Relaxed structures from a DFT study of these cases:
- a regular C-C bond with added F near the interface of SiO2 on the polar faces of 4H-SiC (model 4)
- a regular C-C bond near the interface of SiO2 on the polar faces of 4H-SiC (model 4)

They can include metastable forms and reference structures, such as a clean host or a free molecule. Learned potentials proposed many of the starting structures, and made any amorphous part.

A periodic cell (C92FH8O62Si118, charge -3), relaxed in r2SCAN:
281
Lattice="11.0972 0 0 -0.4268 11.089 0 -0.2095 -0.4619 25.8273" pbc="T T T"
C 8.891 4.121 0.635
C 10.221 9.21 0.552
C 1.653 0.39 0.708
C 9.744 1.123 0.714
C 6.72 1.915 0.685
C 0.768 3.327 0.705
C 7.187 9.963 0.677
C 4.188 10.661 0.729
C 3.776 2.573 0.828
C 5.927 4.714 0.812
C 2.953 5.533 0.773
C -0.037 6.278 0.76
C 8.052 7.031 0.789
C 5.078 7.735 0.822
C 2.189 8.555 0.754
Si 6.325 0.145 1.264
Si 8.458 2.37 1.31
Si 10.601 4.568 1.35
Si 1.687 6.787 1.317
Si 9.777 7.518 1.321
Si 0.816 9.74 1.319
Si 8.925 10.459 1.266
Si 3.358 0.838 1.384
Si 0.356 1.605 1.353
Si 2.486 3.817 1.365
Si 7.633 5.302 1.379
Si 4.65 6.006 1.372
Si 6.778 8.242 1.389
Si 5.452 3.055 1.526
Si 3.845 8.968 1.515
C 6.351 0.128 3.189
C 0.37 1.603 3.23
C 8.479 2.348 3.211
C 10.611 4.553 3.233
C 1.669 6.786 3.222
C 9.774 7.525 3.22
C 0.807 9.723 3.21
C 8.919 10.46 3.173
C 3.36 0.844 3.264
C 2.499 3.812 3.252
C 7.634 5.29 3.258
C 4.656 6.017 3.264
C 6.783 8.258 3.263
C 3.819 8.987 3.344
C 5.486 3.06 3.352
Si 7.209 9.991 3.847
Si 1.639 0.363 3.88
Si 9.759 1.093 3.852
Si 6.787 1.822 3.896
Si 3.763 2.571 3.922
Si 0.794 3.325 3.88
Si 8.911 4.06 3.876
Si 5.93 4.805 3.921
Si 2.934 5.537 3.879
Si -0.042 6.283 3.86
Si 8.063 7.022 3.883
Si 5.095 7.739 3.926
Si 2.083 8.496 3.885
Si 10.192 9.252 3.859
Si 4.237 10.729 3.903
C 9.754 1.101 5.742
C -0.054 6.278 5.743
C 10.181 9.239 5.743
C 7.199 9.978 5.746
C 1.652 0.36 5.76
C 6.779 1.831 5.772
C 3.773 2.578 5.788
C 0.786 3.315 5.762
C 8.906 4.056 5.759
C 5.928 4.795 5.788
C 2.935 5.538 5.762
C 8.057 7.017 5.758
C 5.067 7.755 5.792
C 2.068 8.498 5.766
C 4.223 10.723 5.779
Si 8.056 0.605 6.395
Si 5.065 1.353 6.421
Si 2.069 2.086 6.405
Si 10.177 2.82 6.403
Si 7.203 3.557 6.413
Si 4.213 4.3 6.403
Si 1.219 5.043 6.38
Si 9.334 5.788 6.389
Si 6.348 6.525 6.398
Si 3.354 7.263 6.405
Si 0.354 8.004 6.393
Si 8.478 8.741 6.385
Si 5.494 9.484 6.415
Si 2.507 10.224 6.404
Si 10.609 10.962 6.374
C -0.068 -0.123 8.27
C 8.046 0.599 8.288
C 5.059 1.342 8.315
C 2.068 2.097 8.294
C 10.171 2.817 8.301
C 7.197 3.558 8.302
C 4.206 4.295 8.283
C 1.211 5.037 8.269
C 9.318 5.774 8.279
C 6.329 6.526 8.281
C 3.343 7.251 8.292
C 0.356 8.002 8.283
C 8.462 8.747 8.274
C 5.48 9.486 8.314
C 2.496 10.22 8.293
Si 1.642 0.372 8.905
Si 9.744 1.088 8.935
Si 6.775 1.83 8.936
Si 3.784 2.577 8.94
Si 0.78 3.321 8.926
Si 8.901 4.054 8.938
Si 5.911 4.798 8.909
Si 2.922 5.513 8.905
Si -0.068 6.266 8.894
Si 8.035 7.017 8.892
Si 5.05 7.756 8.927
Si 2.07 8.491 8.91
Si 10.17 9.247 8.896
Si 7.195 9.975 8.939
Si 4.196 10.712 8.956
C 1.65 0.381 10.774
C 9.739 1.082 10.834
C 6.792 1.821 10.807
C 3.807 2.579 10.828
C 0.775 3.324 10.821
C 8.908 4.06 10.84
C 5.915 4.81 10.77
C 2.924 5.491 10.78
C -0.057 6.264 10.766
C 8.037 7.022 10.757
C 5.046 7.76 10.821
C 2.077 8.483 10.789
C 10.176 9.255 10.77
C 7.195 9.977 10.838
C 4.195 10.708 10.87
Si 9.759 7.515 11.331
Si 0.347 1.587 11.418
Si 7.611 5.302 11.421
Si 4.623 6.013 11.403
Si 1.661 6.737 11.382
Si 6.767 8.252 11.431
Si 0.797 9.739 11.37
Si 6.345 0.129 11.486
Si 3.342 0.882 11.469
Si 8.481 2.335 11.498
Si 5.558 3.085 11.471
Si 2.5 3.758 11.457
Si 10.61 4.575 11.496
Si 3.758 8.975 11.501
Si 8.897 10.445 11.513
C 9.773 7.522 13.147
C 5.843 3.171 13.227
C 1.707 6.672 13.225
C 0.816 9.745 13.211
C 0.329 1.57 13.279
C 7.642 5.376 13.297
C 4.61 6.009 13.277
C 6.776 8.254 13.326
C 6.34 0.155 13.39
C 3.257 0.95 13.398
C 8.566 2.342 13.419
C 2.458 3.626 13.378
C 10.606 4.617 13.475
C 3.746 8.986 13.457
C 8.897 10.402 13.517
H 4.35 2.738 13.819
Si 8.137 7.064 13.823
Si 1.58 0.332 13.885
Si 5.935 4.818 13.859
Si 2.935 5.412 13.888
Si 5.082 7.707 13.925
Si 9.775 1.069 13.995
Si 6.841 1.906 13.973
C 3.324 2.43 13.959
Si 0.719 3.277 13.97
Si 8.86 4.135 13.999
Si 0.001 6.47 13.957
Si 1.903 8.403 13.978
Si 10.336 9.087 13.972
Si 7.119 9.954 14.045
Si 4.169 10.779 13.981
C 0.363 7.99 15.181
F 3.185 2.383 15.372
O 1.377 0.38 15.535
O 5.722 4.925 15.504
O 2.836 5.411 15.527
O 8.433 7.026 15.454
O 6.974 1.925 15.633
O 0.65 3.019 15.618
O 8.615 4.376 15.641
O 5.351 7.519 15.556
O 4.228 10.67 15.63
O 9.969 1.113 15.653
O 6.759 9.876 15.692
Si 0.371 1.504 16.166
H 0.364 8.049 16.26
Si 8.46 5.77 16.476
Si 5.629 6.212 16.488
Si 5.442 10.226 16.599
Si 2.916 5.489 17.12
Si 6.741 1.854 17.209
O 7.056 6.046 17.31
O 9.779 5.753 17.416
O 4.332 6.242 17.481
O 6.23 0.374 17.577
O 5.571 2.902 17.59
O 1.464 6.109 17.551
O 0.519 1.458 17.763
O 4.87 9.196 17.753
O 3.185 4.117 17.947
O 8.033 2.009 18.211
Si -0.014 6.21 18.222
Si 4.487 3.441 18.642
O -0.344 7.763 18.595
Si 0.239 0.881 19.228
O 10.504 10.384 19.168
Si 4.596 9.611 19.299
O 3.949 -0.28 19.485
O 3.802 2.267 19.476
O 0.063 5.244 19.551
Si -0.005 8.953 19.628
O 5.386 4.326 19.693
O 10.121 1.774 19.847
Si 8.501 1.967 19.77
O 1.599 9.008 19.757
O 5.986 9.968 19.987
O 1.604 0.953 20.105
Si 3.224 0.973 20.188
O 2.277 6.467 20.23
O 4.047 8.359 20.184
O 7.922 3.375 20.381
Si 2.548 8.021 20.619
O 7.946 0.761 20.721
Si 1.106 5.458 20.749
Si 6.442 3.891 20.851
O 8.283 9.285 20.938
O -0.495 8.497 21.107
Si 7.077 10.339 21.074
O 1.829 4.155 21.394
O 5.812 2.601 21.592
O 8.593 6.757 21.721
O 3.65 1.092 21.76
Si 9.174 8.267 21.808
O 6.561 5.143 21.865
O 0.421 6.181 22.026
O 2.166 8.213 22.197
Si 4.583 2.164 22.524
O 6.553 10.07 22.584
Si 7.506 6.108 22.746
Si 2.451 4.371 22.899
O 3.797 3.515 22.952
Si 1.409 7.032 23.034
O 2.631 5.952 23.293
O 6.64 7.379 23.352
O 9.195 8.57 23.409
Si 6.249 8.948 23.726
O 5.217 1.54 23.882
O 8.256 5.173 23.875
O 4.641 9.039 23.922
O 7.654 2.555 24.037
O 2.974 -0.343 24.134
O 1.005 1.432 24.103
O 10.125 3.243 24.081
O 1.464 3.928 24.067
O -0.009 10.06 24.07
O 0.33 7.468 24.157
Si 10.382 8.683 24.53
Si 8.66 3.727 24.583
Si 1.481 0.005 24.69
Si 0.476 2.842 24.697
Si 6.28 2.277 24.871
Si 3.472 9.624 24.871
O 7.044 9.466 25.033
O 5.748 3.838 25.211
O 2.462 8.322 25.167
H 9.535 0.674 25.442
H 2.78 5.084 25.511
H -0.252 5.801 25.493
H 7.808 6.573 25.527
H 3.632 2.121 25.562
H 4.807 7.278 25.557

A periodic cell (C92FH8O62Si118, charge -1), relaxed in r2SCAN:
281
Lattice="11.0972 0 0 -0.4268 11.089 0 -0.2095 -0.4619 25.8273" pbc="T T T"
C 8.885 4.117 0.644
C 10.214 9.211 0.553
C 1.646 0.39 0.708
C 9.738 1.12 0.716
C 6.712 1.914 0.685
C 0.762 3.326 0.709
C 7.176 9.961 0.684
C 4.18 10.663 0.738
C 3.768 2.572 0.826
C 5.921 4.713 0.808
C 2.946 5.531 0.775
C -0.043 6.276 0.758
C 8.046 7.029 0.787
C 5.07 7.734 0.822
C 2.183 8.558 0.762
Si 6.315 0.149 1.258
Si 0.351 1.605 1.345
Si 8.45 2.369 1.299
Si 10.594 4.566 1.342
Si 1.68 6.785 1.306
Si 9.77 7.517 1.309
Si 0.805 9.744 1.312
Si 8.92 10.456 1.259
Si 3.349 0.839 1.376
Si 2.479 3.814 1.357
Si 7.627 5.301 1.372
Si 4.644 6.004 1.363
Si 6.77 8.235 1.382
Si 5.445 3.054 1.516
Si 3.842 8.969 1.514
C 6.349 0.127 3.193
C 0.365 1.597 3.231
C 8.471 2.347 3.209
C 10.604 4.555 3.233
C 1.663 6.789 3.218
C 9.766 7.522 3.214
C 0.797 9.724 3.213
C 8.912 10.459 3.18
C 3.355 0.845 3.263
C 5.477 3.058 3.347
C 2.491 3.811 3.253
C 7.625 5.292 3.259
C 4.655 6.016 3.262
C 6.776 8.254 3.262
C 3.81 8.985 3.345
Si 9.751 1.103 3.842
Si 7.201 9.983 3.848
Si 1.644 0.361 3.87
Si 6.779 1.831 3.888
Si 3.759 2.572 3.914
Si 0.784 3.323 3.873
Si 8.904 4.06 3.874
Si 5.925 4.797 3.913
Si 2.932 5.54 3.869
Si -0.052 6.289 3.85
Si 8.063 7.023 3.873
Si 5.085 7.742 3.917
Si 2.077 8.496 3.886
Si 10.185 9.237 3.85
Si 4.229 10.725 3.898
C 9.753 1.102 5.735
C -0.057 6.281 5.739
C 10.184 9.242 5.739
C 7.198 9.983 5.74
C 1.647 0.364 5.754
C 6.778 1.835 5.77
C 3.774 2.576 5.782
C 0.787 3.318 5.754
C 8.906 4.054 5.757
C 5.924 4.799 5.781
C 2.929 5.54 5.752
C 8.056 7.019 5.754
C 5.072 7.755 5.784
C 2.072 8.5 5.765
C 4.222 10.724 5.775
Si 8.056 0.607 6.401
Si 5.068 1.351 6.421
Si 2.067 2.094 6.405
Si 10.181 2.823 6.4
Si 7.205 3.563 6.411
Si 4.209 4.305 6.399
Si 1.22 5.045 6.383
Si 9.333 5.782 6.387
Si 6.348 6.526 6.408
Si 3.357 7.262 6.401
Si 0.363 8.007 6.388
Si 8.475 8.75 6.382
Si 5.497 9.488 6.412
Si 2.508 10.227 6.4
Si 10.608 10.967 6.384
C -0.058 -0.115 8.273
C 8.056 0.606 8.285
C 5.068 1.348 8.309
C 2.073 2.103 8.288
C 10.181 2.821 8.3
C 7.204 3.564 8.297
C 4.213 4.3 8.274
C 1.22 5.042 8.265
C 9.327 5.781 8.274
C 6.336 6.532 8.28
C 3.355 7.257 8.286
C 0.362 8.008 8.277
C 8.471 8.751 8.269
C 5.492 9.49 8.309
C 2.507 10.227 8.288
Si 1.654 0.381 8.907
Si 9.749 1.094 8.939
Si 6.781 1.835 8.938
Si 3.789 2.584 8.931
Si 0.79 3.33 8.931
Si 8.908 4.059 8.937
Si 5.916 4.803 8.91
Si 2.931 5.518 8.902
Si -0.06 6.269 8.891
Si 8.04 7.021 8.892
Si 5.058 7.762 8.929
Si 2.079 8.496 8.903
Si 10.176 9.253 8.891
Si 7.203 9.982 8.939
Si 4.208 10.717 8.957
C 1.661 0.392 10.774
C 9.742 1.089 10.836
C 6.789 1.827 10.802
C 3.81 2.584 10.803
C 0.786 3.335 10.826
C 8.91 4.066 10.833
C 5.911 4.813 10.763
C 2.93 5.498 10.771
C -0.055 6.27 10.759
C 8.036 7.025 10.751
C 5.048 7.767 10.819
C 2.077 8.489 10.777
C 10.179 9.259 10.76
C 7.199 9.982 10.836
C 4.199 10.713 10.865
Si 9.756 7.518 11.324
Si 0.352 1.597 11.421
Si 7.605 5.301 11.422
Si 4.626 6.019 11.405
Si 1.665 6.739 11.37
Si 6.769 8.256 11.435
Si 0.801 9.749 11.354
Si 6.346 0.135 11.487
Si 3.363 0.902 11.474
Si 8.474 2.345 11.497
Si 5.541 3.085 11.478
Si 2.524 3.762 11.461
Si 10.61 4.583 11.49
Si 3.755 8.981 11.495
Si 8.904 10.445 11.509
C 9.764 7.524 13.136
C 5.758 3.151 13.223
C 1.704 6.673 13.213
C 0.812 9.749 13.191
C 0.334 1.583 13.278
C 7.623 5.365 13.291
C 4.604 6.016 13.274
C 6.772 8.256 13.326
C 6.339 0.15 13.387
C 3.295 0.965 13.401
C 8.542 2.347 13.412
C 2.502 3.643 13.384
C 10.6 4.632 13.482
C 3.729 8.985 13.464
C 8.905 10.402 13.526
Si 8.123 7.053 13.822
Si 1.587 0.33 13.874
Si 5.901 4.791 13.861
Si 2.943 5.421 13.9
Si -0.004 6.479 13.931
Si 5.08 7.704 13.934
Si 1.899 8.408 13.935
Si 10.331 9.091 13.94
Si 9.766 1.084 13.992
Si 6.795 1.919 13.976
Si 0.723 3.303 13.968
Si 8.843 4.135 14.003
Si 4.175 10.78 13.994
C 3.127 2.37 14.139
Si 7.115 9.955 14.057
H 2.386 2.157 14.895
F 4.148 2.66 15.057
C 0.368 8.009 15.16
O 8.454 7.022 15.442
O 1.382 0.394 15.529
O 5.734 4.943 15.502
O 2.823 5.438 15.532
O 9.961 1.126 15.645
O 6.981 1.93 15.629
O 0.675 3.019 15.622
O 8.614 4.377 15.639
O 5.349 7.528 15.558
O 4.225 10.655 15.634
O 6.759 9.88 15.696
Si 0.353 1.503 16.177
H 0.371 8.057 16.242
Si 8.466 5.772 16.48
Si 5.635 6.22 16.495
Si 5.444 10.228 16.615
Si 2.92 5.502 17.132
Si 6.746 1.865 17.21
O 7.066 6.062 17.308
O 9.798 5.756 17.396
O 4.338 6.252 17.484
O 6.219 0.389 17.573
O 5.593 2.925 17.6
O 1.469 6.124 17.557
O 0.507 1.449 17.764
O 4.882 9.198 17.767
O 3.192 4.114 17.927
O 8.041 2.001 18.211
Si -0.012 6.218 18.23
Si 4.491 3.447 18.644
O -0.351 7.769 18.594
Si 0.229 0.885 19.241
O 10.493 10.389 19.179
Si 4.584 9.618 19.311
O 3.924 -0.282 19.469
O 3.803 2.266 19.465
O 0.058 5.245 19.55
Si -0.016 8.956 19.635
O 5.369 4.337 19.706
Si 8.497 1.973 19.775
O 1.587 9.009 19.769
O 10.119 1.79 19.852
O 5.956 10.006 20.017
O 1.597 0.967 20.106
Si 3.217 0.976 20.18
O 2.268 6.469 20.244
O 4.038 8.363 20.194
O 7.909 3.381 20.377
Si 2.539 8.024 20.628
O 7.956 0.767 20.739
Si 1.096 5.455 20.753
Si 6.433 3.894 20.855
O 8.255 9.275 20.942
O -0.512 8.494 21.111
Si 7.069 10.351 21.089
O 1.82 4.154 21.402
O 5.809 2.601 21.598
O 8.582 6.751 21.732
O 3.644 1.091 21.754
Si 9.156 8.263 21.805
O 6.548 5.138 21.884
O 0.403 6.175 22.032
O 2.153 8.214 22.209
Si 4.574 2.163 22.518
O 6.558 10.077 22.609
Si 7.494 6.105 22.753
Si 2.448 4.373 22.901
O 3.79 3.511 22.963
Si 1.394 7.025 23.029
O 2.618 5.953 23.305
O 6.638 7.378 23.378
O 9.183 8.567 23.413
Si 6.25 8.947 23.735
O 5.205 1.538 23.885
O 8.244 5.175 23.893
O 4.641 9.032 23.948
O 7.653 2.548 24.047
O 2.971 -0.346 24.14
O 1 1.433 24.108
O 10.12 3.247 24.092
O 1.467 3.931 24.081
O -0.018 10.061 24.073
O 0.33 7.468 24.17
Si 10.376 8.681 24.517
Si 8.653 3.728 24.58
Si 1.475 0.004 24.681
Si 0.474 2.846 24.692
Si 6.271 2.274 24.86
Si 3.468 9.625 24.875
O 7.04 9.466 25.055
O 5.743 3.836 25.215
O 2.453 8.329 25.198
H 9.535 0.668 25.443
H 2.772 5.079 25.513
H -0.256 5.796 25.491
H 7.797 6.568 25.524
H 3.623 2.122 25.56
H 4.801 7.277 25.557

A periodic cell (C92FH8O62Si118, net moment 1 μB), relaxed in r2SCAN:
281
Lattice="11.0972 0 0 -0.4268 11.089 0 -0.2095 -0.4619 25.8273" pbc="T T T"
C 8.884 4.117 0.644
C 10.214 9.211 0.554
C 1.645 0.39 0.709
C 9.738 1.12 0.717
C 6.712 1.914 0.687
C 0.761 3.326 0.71
C 7.175 9.961 0.683
C 4.179 10.663 0.74
C 3.768 2.572 0.828
C 5.92 4.713 0.809
C 2.945 5.531 0.777
C -0.044 6.276 0.76
C 8.045 7.029 0.788
C 5.069 7.734 0.824
C 2.182 8.558 0.764
Si 6.314 0.149 1.255
Si 0.351 1.605 1.343
Si 8.45 2.369 1.296
Si 10.594 4.566 1.34
Si 1.679 6.785 1.304
Si 9.769 7.517 1.307
Si 0.804 9.745 1.31
Si 8.919 10.456 1.256
Si 3.348 0.839 1.375
Si 2.478 3.815 1.354
Si 7.627 5.301 1.37
Si 4.644 6.004 1.361
Si 6.769 8.235 1.379
Si 5.444 3.054 1.515
Si 3.841 8.969 1.513
C 6.348 0.127 3.194
C 0.365 1.597 3.233
C 8.471 2.347 3.21
C 10.604 4.556 3.235
C 1.663 6.789 3.22
C 9.766 7.522 3.215
C 0.796 9.725 3.215
C 8.912 10.46 3.18
C 3.355 0.845 3.265
C 5.476 3.059 3.348
C 2.49 3.812 3.255
C 7.625 5.293 3.26
C 4.655 6.017 3.263
C 6.775 8.255 3.263
C 3.809 8.986 3.347
Si 9.751 1.103 3.837
Si -0.052 6.289 3.846
Si 10.184 9.238 3.847
Si 7.201 9.984 3.844
Si 1.643 0.362 3.867
Si 6.779 1.832 3.883
Si 3.759 2.573 3.911
Si 0.784 3.323 3.869
Si 8.904 4.06 3.87
Si 5.924 4.798 3.909
Si 2.932 5.541 3.865
Si 8.062 7.023 3.869
Si 5.084 7.742 3.913
Si 2.076 8.497 3.883
Si 4.229 10.726 3.894
C 9.752 1.103 5.737
C -0.057 6.282 5.741
C 10.183 9.242 5.74
C 7.197 9.983 5.742
C 1.647 0.366 5.757
C 6.778 1.836 5.772
C 3.775 2.577 5.785
C 0.788 3.319 5.756
C 8.906 4.056 5.758
C 5.924 4.8 5.784
C 2.929 5.541 5.754
C 8.056 7.02 5.756
C 5.071 7.755 5.786
C 2.072 8.501 5.766
C 4.221 10.725 5.777
Si 8.056 0.607 6.395
Si 5.068 1.352 6.416
Si 2.068 2.094 6.402
Si 10.181 2.823 6.393
Si 7.205 3.564 6.404
Si 4.209 4.306 6.394
Si 1.22 5.046 6.378
Si 9.334 5.784 6.381
Si 6.348 6.527 6.403
Si 3.356 7.263 6.396
Si 0.363 8.008 6.384
Si 8.475 8.751 6.377
Si 5.497 9.489 6.407
Si 2.507 10.228 6.396
Si 10.608 10.967 6.379
C -0.058 -0.115 8.273
C 8.055 0.607 8.288
C 5.07 1.349 8.313
C 2.076 2.104 8.294
C 10.182 2.822 8.299
C 7.205 3.565 8.298
C 4.214 4.302 8.278
C 1.22 5.043 8.267
C 9.327 5.784 8.274
C 6.336 6.533 8.283
C 3.354 7.259 8.287
C 0.361 8.009 8.278
C 8.47 8.754 8.27
C 5.491 9.491 8.311
C 2.507 10.228 8.29
Si 1.653 0.38 8.901
Si 9.751 1.094 8.93
Si 6.785 1.837 8.926
Si 3.79 2.585 8.921
Si 0.789 3.332 8.924
Si 8.912 4.061 8.927
Si 5.919 4.805 8.897
Si 2.929 5.521 8.897
Si -0.059 6.272 8.886
Si 8.041 7.024 8.884
Si 5.056 7.764 8.924
Si 2.078 8.497 8.9
Si 10.175 9.254 8.887
Si 7.202 9.982 8.934
Si 4.207 10.715 8.951
C 8.035 7.03 10.75
C 1.658 0.392 10.773
C 9.743 1.087 10.833
C 6.794 1.834 10.808
C 3.807 2.583 10.817
C 0.785 3.335 10.824
C 8.915 4.069 10.83
C 5.917 4.813 10.767
C 2.93 5.499 10.773
C -0.055 6.272 10.76
C 5.046 7.766 10.821
C 2.075 8.49 10.78
C 10.177 9.26 10.762
C 7.196 9.985 10.838
C 4.199 10.714 10.868
Si 9.757 7.52 11.322
Si 0.352 1.598 11.415
Si 5.531 3.085 11.414
Si 7.617 5.31 11.404
Si 4.621 6.023 11.403
Si 1.662 6.742 11.371
Si 6.766 8.258 11.432
Si 0.798 9.748 11.354
Si 6.344 0.132 11.487
Si 3.353 0.889 11.469
Si 8.49 2.345 11.48
Si 2.513 3.77 11.456
Si 10.613 4.587 11.486
Si 3.751 8.979 11.493
Si 8.902 10.444 11.507
C 9.756 7.52 13.137
C 5.816 3.17 13.226
C 1.7 6.674 13.217
C 0.805 9.751 13.194
C 0.325 1.588 13.274
C 7.619 5.35 13.281
C 4.595 6.016 13.279
C 6.764 8.253 13.326
C 6.328 0.151 13.395
C 3.284 0.967 13.395
C 8.531 2.357 13.402
C 2.502 3.64 13.377
C 10.602 4.632 13.485
C 3.722 8.985 13.469
C 8.897 10.403 13.53
Si 8.117 7.054 13.822
Si 1.574 0.332 13.876
Si 5.91 4.859 13.895
Si 2.929 5.425 13.911
Si -0.009 6.481 13.938
Si 5.071 7.713 13.942
Si 1.89 8.409 13.942
Si 10.324 9.09 13.945
Si 9.766 1.082 13.993
Si 6.836 1.868 14.018
Si 0.721 3.3 13.972
Si 8.852 4.139 14.012
Si 4.161 10.773 14.007
C 3.149 2.376 14.113
Si 7.111 9.947 14.066
F 4.289 2.695 14.888
H 2.493 2.193 14.954
C 0.361 8.008 15.164
O 8.439 7.011 15.438
O 1.385 0.406 15.527
O 5.73 4.951 15.52
O 2.83 5.425 15.538
O 9.962 1.145 15.64
O 6.99 1.924 15.648
O 0.695 3.019 15.62
O 8.598 4.377 15.639
O 5.344 7.527 15.562
O 4.221 10.667 15.643
O 6.747 9.876 15.697
Si 0.355 1.51 16.187
H 0.362 8.056 16.246
Si 8.462 5.772 16.492
Si 5.628 6.235 16.521
Si 5.436 10.223 16.63
Si 2.912 5.498 17.145
Si 6.748 1.86 17.24
O 7.063 6.068 17.317
O 9.799 5.751 17.39
O 4.325 6.261 17.493
O 6.226 0.381 17.581
O 5.579 2.915 17.587
O 1.458 6.114 17.55
O 0.503 1.452 17.769
O 4.874 9.191 17.77
O 3.198 4.107 17.921
O 8.042 2.008 18.224
Si -0.017 6.216 18.24
O -0.355 7.768 18.586
Si 4.492 3.438 18.653
Si 0.229 0.88 19.25
O 10.493 10.386 19.172
Si 4.583 9.606 19.323
O 3.929 -0.288 19.472
O 3.8 2.257 19.463
O 0.049 5.24 19.553
Si -0.017 8.953 19.634
O 5.381 4.329 19.699
Si 8.5 1.972 19.794
O 1.586 9.004 19.763
O 10.12 1.785 19.859
O 5.963 9.99 20.012
O 1.599 0.958 20.106
Si 3.218 0.967 20.187
O 2.255 6.464 20.237
O 4.034 8.35 20.196
O 7.914 3.382 20.388
Si 2.531 8.017 20.628
O 7.947 0.764 20.74
Si 1.088 5.45 20.76
Si 6.435 3.892 20.864
O 8.262 9.28 20.943
O -0.513 8.484 21.105
Si 7.068 10.344 21.091
O 1.816 4.149 21.403
O 5.805 2.596 21.594
O 8.574 6.749 21.728
O 3.645 1.085 21.758
Si 9.156 8.258 21.806
O 6.542 5.137 21.887
O 0.397 6.17 22.037
O 2.146 8.21 22.207
Si 4.574 2.16 22.521
O 6.553 10.072 22.608
Si 7.491 6.105 22.755
Si 2.448 4.37 22.902
O 3.79 3.509 22.959
Si 1.391 7.021 23.032
O 2.618 5.951 23.302
O 6.636 7.376 23.381
O 9.184 8.561 23.412
Si 6.247 8.945 23.736
O 5.206 1.536 23.886
O 8.243 5.176 23.894
O 4.64 9.03 23.95
O 7.653 2.549 24.047
O 2.97 -0.346 24.141
O 0.998 1.433 24.108
O 10.121 3.249 24.092
O 1.47 3.93 24.085
O -0.019 10.06 24.074
O 0.331 7.466 24.175
Si 10.376 8.68 24.517
Si 8.654 3.729 24.579
Si 1.473 0.004 24.68
Si 0.473 2.845 24.691
Si 6.272 2.274 24.86
Si 3.466 9.625 24.875
O 7.039 9.466 25.055
O 5.741 3.835 25.217
O 2.453 8.328 25.201
H 9.535 0.669 25.444
H 2.772 5.079 25.514
H -0.256 5.796 25.492
H 7.797 6.568 25.524
H 3.623 2.122 25.561
H 4.8 7.277 25.558
